Relaxed structures: F-43m TiPtGe(100) on I-42d CdSiAs2(101)

4 cells of TiPtGe(100) on 2 of CdSiAs2(101), with [010] along [010]; the film is strained by +4.5% and −0.6% in the plane and −2.0% along its normal. The learned potential PET-MAD placed the film on the substrate, for up to three pairs of terminations. DFT then relaxed up to 6 Å on each side of the interface, with the rest of the substrate held and the rest of the film rigid, and the same atoms of each slab alone.

The interface (40 As, 20 Cd, 32 Ge, 32 Pt, 20 Si and 32 Ti atoms), relaxed in r2SCAN+rVV10:
176
Lattice="5.8999 0 0 0 12.4103 0 0 0 64" pbc="T T F"
As 0.9 6.639 7.632
Cd 2.827 5.122 8.106
Cd 2.498 8.332 8.907
As 1.248 10.627 9.196
As 4.672 3.935 9.354
Si 0.032 5.946 9.704
As 1.67 1.82 10.116
Si 2.625 12.159 10.278
As 4.634 7.859 10.396
Si 3.009 3.571 11.038
Si 5.855 9.783 10.999
As 1.493 5.361 11.499
As 4.479 11.655 11.521
Cd 0.1 1.312 12.246
Cd 2.928 7.386 12.36
As 4.198 3.092 13.001
As 1.22 9.309 12.959
Cd 0 4.995 13.623
Cd 2.95 11.2 13.623
As 1.475 0.805 14.481
As 4.425 7.01 14.481
Si 2.95 2.593 14.92
Si 0 8.799 14.92
As 1.713 4.495 15.569
As 4.663 10.7 15.569
Si 0 0.192 16.218
Si 2.95 6.397 16.218
As 4.425 1.981 16.657
As 1.475 8.186 16.657
Cd 0 3.996 17.515
Cd 2.95 10.201 17.515
As 4.186 5.898 18.164
As 1.237 12.103 18.164
Cd 2.95 1.594 18.813
Cd 0 7.8 18.813
As 1.475 3.61 19.672
As 4.425 9.815 19.672
Si 2.95 5.398 20.111
Si 0 11.603 20.111
As 4.663 1.095 20.759
As 1.713 7.3 20.759
Si 0 2.997 21.408
Si 2.95 9.202 21.408
As 4.425 4.785 21.847
As 1.475 10.991 21.847
Cd 2.95 0.596 22.706
Cd 0 6.801 22.706
As 1.237 2.497 23.355
As 4.186 8.703 23.355
Cd 2.95 4.399 24.004
Cd 0 10.604 24.004
As 4.425 0.209 24.862
As 1.475 6.415 24.862
Si 0 1.998 25.301
Si 2.95 8.203 25.301
As 4.663 3.9 25.95
As 1.713 10.105 25.95
Si 0 5.802 26.599
Si 2.95 12.007 26.599
As 1.475 1.385 27.038
As 4.425 7.59 27.038
Cd 2.95 3.4 27.896
Cd 0 9.605 27.896
As 4.162 11.481 28.545
As 1.265 5.282 28.552
Cd 5.832 0.971 29.114
Cd 2.788 7.355 29.109
As 4.518 3.08 30.017
As 1.398 9.356 30.128
Si 0 4.932 30.54
Si 2.984 11.01 30.547
As 4.902 7.071 30.75
As 1.745 0.543 31.035
Si 2.903 2.497 31.584
Si 0.193 8.76 32.105
As 1.412 4.156 32.333
Cd 2.928 6.459 32.265
As 4.398 10.736 32.395
Cd 5.257 0.86 32.517
Pt 2.042 1.393 33.543
As 4.562 4.641 33.855
Pt 1.395 7.908 33.916
Ti 0.353 3.009 34.91
Ti 3.568 11.889 34.859
Ge 3.165 9.191 35.099
Ti 5.852 9.573 35.083
Ge 0.396 12.343 35.076
Ge 3.211 2.903 35.175
Ge 0.195 6.173 35.178
Ti 3.042 6.271 35.193
Pt 4.761 1.439 36.468
Pt 1.702 4.514 36.512
Pt 1.78 10.807 36.541
Pt 4.648 7.693 36.618
Ge 3.261 12.346 37.928
Ge 0.256 2.985 37.958
Ti 3.238 2.987 37.982
Ti 0.266 6.117 37.997
Ge 3.203 6.084 37.999
Ge 0.285 9.239 37.969
Ti 3.214 9.264 38.005
Ti 0.288 12.322 37.983
Pt 1.755 1.465 39.427
Pt 4.705 4.568 39.427
Pt 1.755 7.67 39.427
Pt 4.705 10.773 39.427
Ti 0.28 3.016 40.88
Ge 3.229 3.014 40.879
Ge 0.279 6.116 40.879
Ti 3.23 6.119 40.88
Ti 0.28 9.221 40.88
Ge 3.229 9.219 40.879
Ge 0.279 12.321 40.879
Ti 3.23 12.324 40.88
Pt 4.705 1.465 42.335
Pt 1.755 4.568 42.335
Pt 4.705 7.67 42.335
Pt 1.755 10.773 42.335
Ge 0.279 3.014 43.788
Ti 3.23 3.016 43.789
Ti 0.28 6.119 43.789
Ge 3.229 6.116 43.788
Ge 0.279 9.219 43.788
Ti 3.23 9.221 43.789
Ti 0.28 12.324 43.789
Ge 3.229 12.321 43.788
Pt 1.755 1.465 45.244
Pt 4.705 4.568 45.244
Pt 1.755 7.67 45.244
Pt 4.705 10.773 45.244
Ti 0.28 3.016 46.697
Ge 3.229 3.014 46.696
Ge 0.279 6.116 46.696
Ti 3.23 6.119 46.697
Ti 0.28 9.221 46.697
Ge 3.229 9.219 46.696
Ge 0.279 12.321 46.696
Ti 3.23 12.324 46.697
Pt 4.705 1.465 48.152
Pt 1.755 4.568 48.152
Pt 4.705 7.67 48.152
Pt 1.755 10.773 48.152
Ge 0.279 3.014 49.605
Ti 3.23 3.016 49.606
Ti 0.28 6.119 49.606
Ge 3.229 6.116 49.605
Ge 0.279 9.219 49.605
Ti 3.23 9.221 49.606
Ti 0.28 12.324 49.606
Ge 3.229 12.321 49.605
Pt 1.755 1.465 51.06
Pt 4.705 4.568 51.06
Pt 1.755 7.67 51.06
Pt 4.705 10.773 51.06
Ti 0.291 3.01 52.514
Ge 3.239 3.011 52.488
Ge 0.278 6.116 52.488
Ti 3.226 6.128 52.517
Ti 0.291 9.215 52.514
Ge 3.239 9.216 52.488
Ge 0.278 12.321 52.488
Ti 3.226 12.333 52.517
Pt 4.709 1.466 53.935
Pt 1.759 4.567 53.919
Pt 4.709 7.671 53.935
Pt 1.759 10.772 53.919
Ti 0.411 0.031 55.347
Ti 3.104 2.891 55.349
Ti 0.411 6.237 55.347
Ti 3.104 9.096 55.349
Ge 3.147 0.005 55.481
Ge 0.372 2.916 55.478
Ge 3.147 6.21 55.481
Ge 0.372 9.121 55.478
Pt 4.71 4.562 56.41
Pt 4.71 10.767 56.41

The strained slab of F-43m TiPtGe(100) alone (32 Ge, 32 Pt and 32 Ti atoms), relaxed in r2SCAN+rVV10:
96
Lattice="5.8999 0 0 0 12.4103 0 0 0 35.84" pbc="T T F"
Pt 1.794 1.479 6.724
Pt 1.794 7.684 6.724
Ge 3.369 3.148 7.685
Ge 0.226 6.013 7.686
Ge 3.369 9.353 7.685
Ge 0.226 12.219 7.686
Ti 0.216 3.147 7.797
Ti 3.378 6.021 7.798
Ti 0.216 9.352 7.797
Ti 3.378 12.226 7.798
Pt 4.747 1.479 9.242
Pt 1.799 4.583 9.247
Pt 4.747 7.685 9.242
Pt 1.799 10.788 9.247
Ge 0.323 3.03 10.665
Ti 3.281 3.034 10.655
Ti 0.318 6.132 10.656
Ge 3.276 6.132 10.666
Ge 0.323 9.235 10.665
Ti 3.281 9.239 10.655
Ti 0.318 12.337 10.656
Ge 3.276 12.337 10.666
Pt 1.801 1.48 12.103
Pt 4.751 4.582 12.103
Pt 1.801 7.685 12.103
Pt 4.751 10.787 12.103
Ti 0.326 3.03 13.557
Ge 3.275 3.028 13.556
Ge 0.325 6.13 13.556
Ti 3.276 6.133 13.557
Ti 0.326 9.236 13.557
Ge 3.275 9.233 13.556
Ge 0.325 12.336 13.556
Ti 3.276 12.338 13.557
Pt 4.751 1.48 15.012
Pt 1.801 4.582 15.012
Pt 4.751 7.685 15.012
Pt 1.801 10.787 15.012
Ge 0.325 3.028 16.464
Ti 3.276 3.03 16.465
Ti 0.326 6.133 16.465
Ge 3.275 6.13 16.464
Ge 0.325 9.233 16.464
Ti 3.276 9.236 16.465
Ti 0.326 12.338 16.465
Ge 3.275 12.336 16.464
Pt 1.801 1.48 17.92
Pt 4.751 4.582 17.92
Pt 1.801 7.685 17.92
Pt 4.751 10.787 17.92
Ti 0.326 3.03 19.374
Ge 3.275 3.028 19.373
Ge 0.325 6.13 19.373
Ti 3.276 6.133 19.374
Ti 0.326 9.236 19.374
Ge 3.275 9.233 19.373
Ge 0.325 12.336 19.373
Ti 3.276 12.338 19.374
Pt 4.751 1.48 20.828
Pt 1.801 4.582 20.828
Pt 4.751 7.685 20.828
Pt 1.801 10.787 20.828
Ge 0.325 3.028 22.281
Ti 3.276 3.03 22.282
Ti 0.326 6.133 22.282
Ge 3.275 6.13 22.281
Ge 0.325 9.233 22.281
Ti 3.276 9.236 22.282
Ti 0.326 12.338 22.282
Ge 3.275 12.336 22.281
Pt 1.801 1.48 23.737
Pt 4.751 4.582 23.737
Pt 1.801 7.685 23.737
Pt 4.751 10.787 23.737
Ti 0.337 3.025 25.191
Ge 3.285 3.025 25.165
Ge 0.325 6.13 25.164
Ti 3.272 6.142 25.193
Ti 0.337 9.23 25.191
Ge 3.285 9.23 25.165
Ge 0.325 12.335 25.164
Ti 3.272 12.348 25.193
Pt 4.755 1.48 26.611
Pt 1.805 4.581 26.596
Pt 4.755 7.685 26.611
Pt 1.805 10.786 26.596
Ti 0.457 0.046 28.023
Ti 3.151 2.905 28.025
Ti 0.457 6.251 28.023
Ti 3.151 9.111 28.025
Ge 3.193 0.019 28.157
Ge 0.419 2.931 28.154
Ge 3.193 6.224 28.157
Ge 0.419 9.136 28.154
Pt 4.757 4.576 29.087
Pt 4.757 10.782 29.087
